Relaxed crystal structures

CuAl(SO4)2 (C2/m), relaxed in r2SCAN:
{"group": "C2/m", "cell": {"a": 8.048, "b": 5.039, "c": 7.517, "beta": 100.23}, "sites": [["Cu", "2a", 0, 0, 0], ["Al", "2c", 0, 0, 0.5], ["S", "4i", 0.3198, 0, 0.2967], ["O", "4i", 0.2122, 0, 0.4356], ["O", "4i", 0.2252, 0, 0.1126], ["O", "8j", 0.0704, 0.262, 0.6788]]}

CuAl11O17 (P63/mmc), relaxed in r2SCAN:
{"group": "P6_3/mmc", "cell": {"a": 5.619, "c": 22.009}, "sites": [["Cu", "2b", 0, 0, 0.25], ["Al", "12k", 0.8317, 0.6634, 0.1087], ["Al", "4f", "1/3", "2/3", 0.028], ["Al", "4f", "1/3", "2/3", 0.1751], ["Al", "2a", 0, 0, 0], ["O", "12k", 0.1541, 0.3082, 0.0519], ["O", "12k", 0.5013, 0.0026, 0.145], ["O", "4f", "2/3", "1/3", 0.0537], ["O", "4e", 0, 0, 0.1512], ["O", "2c", "1/3", "2/3", 0.25]]}

Al2O3 (Pna21), relaxed in PBEsol:
{"group": "Pna2_1", "cell": {"a": 4.853, "b": 8.328, "c": 8.951}, "sites": [["Al", "4a", 0.6835, 0.8398, 0], ["Al", "4a", 0.1859, 0.3457, 0.7782], ["Al", "4a", 0.8219, 0.6518, 0.6907], ["Al", "4a", 0.673, 0.4699, 0.9903], ["O", "4a", 0.3427, 0.8389, 0.8901], ["O", "4a", 0.0221, 0.4876, 0.6256], ["O", "4a", 0.4799, 0.6684, 0.6315], ["O", "4a", 0.5203, 0.6754, 0.1194], ["O", "4a", 0.8433, 0.3316, 0.8644], ["O", "4a", 0.3427, 0.499, 0.8957]]}

Al2O3 (Cmc21), relaxed in r2SCAN:
{"group": "Cmc2_1", "cell": {"a": 2.875, "b": 13.948, "c": 8.97}, "sites": [["Al", "4a", 0, 0.1115, 0.145], ["Al", "4a", 0, 0.8867, 0.0657], ["Al", "4a", 0, 0.7642, 0.3647], ["Al", "4a", 0, 0.4539, 0.3652], ["O", "4a", 0, 0.0036, -0.0124], ["O", "4a", 0, 0.6589, -0.0069], ["O", "4a", 0, 0.3299, 0.0077], ["O", "4a", 0, 0.5504, 0.2309], ["O", "4a", 0, 0.2171, 0.265], ["O", "4a", 0, 0.8869, 0.264]]}
